Relaxed surfaces of ZrNb2C3 (P-3m1)

Miller indices refer to the conventional cell with roughly a = 3.2 Å, c = 7.9 Å. A slab's termination, or an adsorbate's site, needn't be the most stable one. Unless it was free, the lattice is the bulk crystal's, which may come from another functional.

A (01-12) slab with CO added as an adsorbate (C25Nb16OZr8), relaxed in r2SCAN with the first 24 atoms held:
50
Lattice="6.4453 0 0 0 9.649 0 0 0 21.9125" pbc="T T F"
C 1.611 1.702 6.243
C 4.834 1.702 6.243
C 1.611 4.843 6.308
C 4.834 4.843 6.308
C 1.611 7.965 6.3
C 4.834 7.965 6.3
Zr 0 9.646 6.315
Zr 3.223 9.646 6.315
Nb 0 3.273 6.435
Nb 3.223 3.273 6.435
Nb 0 6.409 6.489
Nb 3.223 6.409 6.489
C 0 3.281 8.488
C 3.223 3.281 8.488
C 0 6.441 8.538
C 3.223 6.441 8.538
C 0 9.596 8.527
C 3.223 9.596 8.527
Zr 1.611 1.59 8.597
Zr 4.834 1.59 8.597
Nb 1.611 4.876 8.619
Nb 4.834 4.876 8.619
Nb 1.611 8.034 8.631
Nb 4.834 8.034 8.631
Zr 3.207 3.245 10.845
Nb 0.02 6.448 10.774
Nb 3.209 6.445 10.757
Nb 0.028 9.628 10.786
Nb 3.221 9.616 10.77
C 1.612 1.552 10.921
C 4.834 1.555 10.92
Zr 0.015 3.242 10.853
C 1.605 4.899 10.909
C 4.836 4.895 10.881
C 1.618 8.047 10.865
C 4.846 8.047 10.858
Nb 1.625 8.087 12.916
Nb 4.858 8.082 12.896
Nb 4.771 1.521 12.965
Nb 1.636 1.483 13.057
C 3.295 3.123 13.132
Zr 4.803 4.898 13.083
C 0 6.541 13.091
C 3.226 6.538 13.134
C 3.224 9.637 13.118
C 6.444 9.618 13.095
C 6.411 3.172 13.177
Zr 1.633 4.953 13.211
C 0.758 3.003 14.352
O 1.062 3.957 15.152

A (01-12) slab with CO added as an adsorbate (C25Nb16OZr8), relaxed in r2SCAN with the first 24 atoms held:
50
Lattice="6.4453 0 0 0 9.649 0 0 0 21.9125" pbc="T T F"
C 1.611 1.702 6.243
C 4.834 1.702 6.243
C 1.611 4.843 6.308
C 4.834 4.843 6.308
C 1.611 7.965 6.3
C 4.834 7.965 6.3
Zr 0 9.646 6.315
Zr 3.223 9.646 6.315
Nb 0 3.273 6.435
Nb 3.223 3.273 6.435
Nb 0 6.409 6.489
Nb 3.223 6.409 6.489
C 0 3.281 8.488
C 3.223 3.281 8.488
C 0 6.441 8.538
C 3.223 6.441 8.538
C 0 9.596 8.527
C 3.223 9.596 8.527
Zr 1.611 1.59 8.597
Zr 4.834 1.59 8.597
Nb 1.611 4.876 8.619
Nb 4.834 4.876 8.619
Nb 1.611 8.034 8.631
Nb 4.834 8.034 8.631
Zr 0 3.251 10.799
Zr 3.223 3.26 10.817
Nb 0 6.454 10.763
Nb 3.223 6.457 10.753
Nb 0 9.628 10.778
Nb 3.223 9.616 10.77
C 1.614 1.562 10.912
C 4.831 1.562 10.912
C 1.606 4.899 10.886
C 4.839 4.899 10.886
C 1.611 8.053 10.86
C 4.834 8.053 10.86
Nb 1.596 8.102 12.908
Nb 4.85 8.102 12.908
Nb 1.699 1.492 12.955
Nb 4.746 1.492 12.955
C 0 0.004 13.139
C 3.223 0.008 13.108
Zr 1.656 4.95 13.072
Zr 4.79 4.95 13.072
C 0 6.542 13.109
C 3.223 6.535 13.128
C 3.223 3.126 13.18
C 0.001 3.164 13.428
C 6.443 3.116 14.74
O 6.439 3.078 15.92

A (01-12) slab with CO added as an adsorbate (C25Nb16OZr8), relaxed in r2SCAN with the first 24 atoms held:
50
Lattice="6.4453 0 0 0 9.649 0 0 0 21.9125" pbc="T T F"
C 1.611 1.702 6.243
C 4.834 1.702 6.243
C 1.611 4.843 6.308
C 4.834 4.843 6.308
C 1.611 7.965 6.3
C 4.834 7.965 6.3
Zr 0 9.646 6.315
Zr 3.223 9.646 6.315
Nb 0 3.273 6.435
Nb 3.223 3.273 6.435
Nb 0 6.409 6.489
Nb 3.223 6.409 6.489
C 0 3.281 8.488
C 3.223 3.281 8.488
C 0 6.441 8.538
C 3.223 6.441 8.538
C 0 9.596 8.527
C 3.223 9.596 8.527
Zr 1.611 1.59 8.597
Zr 4.834 1.59 8.597
Nb 1.611 4.876 8.619
Nb 4.834 4.876 8.619
Nb 1.611 8.034 8.631
Nb 4.834 8.034 8.631
Zr 0.004 3.261 10.806
Zr 3.218 3.261 10.806
Nb 0.029 6.485 10.802
Nb 3.194 6.485 10.802
C 1.611 8.053 10.813
Nb 0.029 9.598 10.807
Nb 3.193 9.598 10.807
C 1.611 1.568 10.925
C 4.834 1.564 10.922
C 1.611 4.902 10.894
C 4.834 4.904 10.876
C 4.834 8.054 10.879
Nb 4.834 8.086 12.926
Nb 1.611 1.596 12.976
Nb 4.834 1.572 12.966
Nb 1.611 8.103 12.994
C 3.233 0.019 13.104
C 6.436 0.02 13.104
Zr 1.611 4.842 13.099
Zr 4.834 4.846 13.084
C 3.237 6.524 13.104
C 6.431 6.524 13.104
C 0.003 3.151 13.166
C 3.22 3.151 13.166
C 1.612 8.06 15.226
O 1.612 8.029 16.362
